Relaxed structures: Li(110) on Ti-ended Ti2AlN(0001) (211 MAX structure)

The metal film is strained to fit the substrate, and the learned potential PET-MAD placed it. DFT then relaxed the substrate's upper half and the film's two nearest planes, with the rest of the film rigid.

The strained film alone (44 Li atoms), relaxed in r2SCAN+rVV10:
44
Lattice="-8.9128 0 0 0 -10.2916 0 0 0 32.5604" pbc="T T F"
Li -2.023 -10.044 19.658
Li -5.278 -9.047 19.669
Li -8.486 -8.151 19.672
Li -2.785 -7.234 19.685
Li -6.054 -6.225 19.678
Li -0.358 -5.327 19.671
Li -3.58 -4.401 19.667
Li -6.834 -3.428 19.659
Li -1.191 -2.537 19.669
Li -4.428 -1.577 19.671
Li -7.675 -0.657 19.663
Li -3.617 -9.519 22.076
Li -6.861 -8.573 22.094
Li -1.17 -7.655 22.098
Li -4.42 -6.708 22.088
Li -7.662 -5.773 22.094
Li -1.978 -4.852 22.09
Li -5.226 -3.898 22.076
Li -8.466 -2.971 22.076
Li -2.797 -2.043 22.085
Li -6.046 -1.086 22.084
Li -0.373 -0.168 22.076
Li -1.984 -9.986 24.559
Li -5.225 -9.05 24.559
Li -8.466 -8.114 24.559
Li -2.794 -7.179 24.559
Li -6.035 -6.243 24.559
Li -0.364 -5.308 24.559
Li -3.605 -4.372 24.559
Li -6.846 -3.436 24.559
Li -1.174 -2.501 24.559
Li -4.415 -1.565 24.559
Li -7.656 -0.63 24.559
Li -3.605 -9.518 27.015
Li -6.846 -8.582 27.015
Li -1.174 -7.647 27.015
Li -4.415 -6.711 27.015
Li -7.656 -5.775 27.015
Li -1.984 -4.84 27.015
Li -5.225 -3.904 27.015
Li -8.466 -2.969 27.015
Li -2.794 -2.033 27.015
Li -6.035 -1.097 27.015
Li -0.364 -0.162 27.015

The substrate's slab alone (24 Al, 24 N and 48 Ti atoms), relaxed in r2SCAN+rVV10:
96
Lattice="-8.9128 0 0 0 -10.2916 0 0 0 32.5604" pbc="T T F"
Al -5.942 -8.576 5.5
Al -2.971 -8.576 5.5
Al 0 -8.576 5.5
Al -7.427 -6.003 5.5
Al -4.456 -6.003 5.5
Al -1.485 -6.003 5.5
Al -5.942 -3.431 5.5
Al -2.971 -3.431 5.5
Al 0 -3.431 5.5
Al -7.427 -0.858 5.5
Al -4.456 -0.858 5.5
Al -1.485 -0.858 5.5
Ti -7.427 -9.434 7.725
Ti -4.456 -9.434 7.725
Ti -1.485 -9.434 7.725
Ti -5.942 -6.861 7.725
Ti -2.971 -6.861 7.725
Ti 0 -6.861 7.725
Ti -7.427 -4.288 7.725
Ti -4.456 -4.288 7.725
Ti -1.485 -4.288 7.725
Ti -5.942 -1.715 7.725
Ti -2.971 -1.715 7.725
Ti 0 -1.715 7.725
N -7.427 -7.719 8.906
N -4.456 -7.719 8.906
N -1.485 -7.719 8.906
N -5.942 -5.146 8.906
N -2.971 -5.146 8.906
N 0 -5.146 8.906
N -7.427 -2.573 8.906
N -4.456 -2.573 8.906
N -1.485 -2.573 8.906
N -5.942 0 8.906
N -2.971 0 8.906
N 0 0 8.906
Ti -5.942 -8.576 10.068
Ti -2.971 -8.576 10.068
Ti 0 -8.576 10.068
Ti -7.427 -6.003 10.068
Ti -4.456 -6.003 10.068
Ti -1.486 -6.003 10.068
Ti -5.942 -3.43 10.068
Ti -2.971 -3.43 10.068
Ti 0 -3.43 10.068
Ti -7.427 -0.858 10.068
Ti -4.456 -0.858 10.068
Ti -1.486 -0.858 10.068
Al -7.427 -9.434 12.303
Al -4.456 -9.434 12.303
Al -1.485 -9.434 12.303
Al -5.942 -6.861 12.303
Al -2.971 -6.861 12.303
Al 0 -6.861 12.303
Al -7.427 -4.288 12.303
Al -4.456 -4.288 12.303
Al -1.485 -4.288 12.303
Al -5.942 -1.715 12.303
Al -2.971 -1.715 12.303
Al 0 -1.715 12.303
Ti -5.944 -8.578 14.547
Ti -2.973 -8.578 14.547
Ti -0.002 -8.578 14.547
Ti -7.429 -6.005 14.547
Ti -4.458 -6.005 14.547
Ti -1.487 -6.005 14.547
Ti -5.944 -3.432 14.547
Ti -2.973 -3.432 14.547
Ti -0.002 -3.432 14.547
Ti -7.429 -0.859 14.547
Ti -4.458 -0.859 14.547
Ti -1.487 -0.859 14.547
N -7.429 -7.721 15.709
N -4.459 -7.721 15.709
N -1.488 -7.721 15.709
N -5.944 -5.148 15.709
N -2.973 -5.148 15.709
N -0.002 -5.148 15.709
N -7.429 -2.575 15.709
N -4.459 -2.575 15.709
N -1.488 -2.575 15.709
N -5.944 -0.002 15.709
N -2.973 -0.002 15.709
N -0.002 -0.002 15.709
Ti -7.429 -9.436 16.838
Ti -4.458 -9.436 16.838
Ti -1.487 -9.436 16.838
Ti -5.944 -6.863 16.838
Ti -2.973 -6.863 16.838
Ti -0.002 -6.863 16.838
Ti -7.429 -4.29 16.838
Ti -4.458 -4.29 16.838
Ti -1.487 -4.29 16.838
Ti -5.944 -1.717 16.838
Ti -2.973 -1.717 16.838
Ti -0.002 -1.717 16.838

The strained film alone (44 Li atoms), relaxed in r2SCAN+rVV10:
44
Lattice="-8.9128 0 0 0 -10.2916 0 0 0 32.5604" pbc="T T F"
Li -1.994 -9.994 19.151
Li -5.235 -9.058 19.151
Li -8.476 -8.123 19.151
Li -2.805 -7.187 19.151
Li -6.046 -6.251 19.151
Li -0.374 -5.316 19.151
Li -3.615 -4.38 19.151
Li -6.856 -3.445 19.151
Li -1.184 -2.509 19.151
Li -4.425 -1.573 19.151
Li -7.666 -0.638 19.151
Li -3.61 -9.529 21.56
Li -6.851 -8.593 21.56
Li -1.179 -7.657 21.56
Li -4.42 -6.722 21.56
Li -7.661 -5.786 21.56
Li -1.989 -4.851 21.56
Li -5.23 -3.915 21.56
Li -8.471 -2.979 21.56
Li -2.799 -2.044 21.56
Li -6.04 -1.108 21.56
Li -0.369 -0.173 21.56
Li -1.986 -9.994 24.021
Li -5.227 -9.058 24.021
Li -8.468 -8.123 24.021
Li -2.796 -7.187 24.021
Li -6.037 -6.252 24.021
Li -0.365 -5.316 24.021
Li -3.606 -4.38 24.021
Li -6.847 -3.445 24.021
Li -1.175 -2.509 24.021
Li -4.417 -1.573 24.021
Li -7.657 -0.638 24.021
Li -3.606 -9.526 26.477
Li -6.847 -8.591 26.477
Li -1.175 -7.655 26.477
Li -4.416 -6.719 26.477
Li -7.657 -5.784 26.477
Li -1.986 -4.848 26.477
Li -5.227 -3.913 26.477
Li -8.468 -2.977 26.477
Li -2.796 -2.041 26.477
Li -6.037 -1.106 26.477
Li -0.365 -0.17 26.477
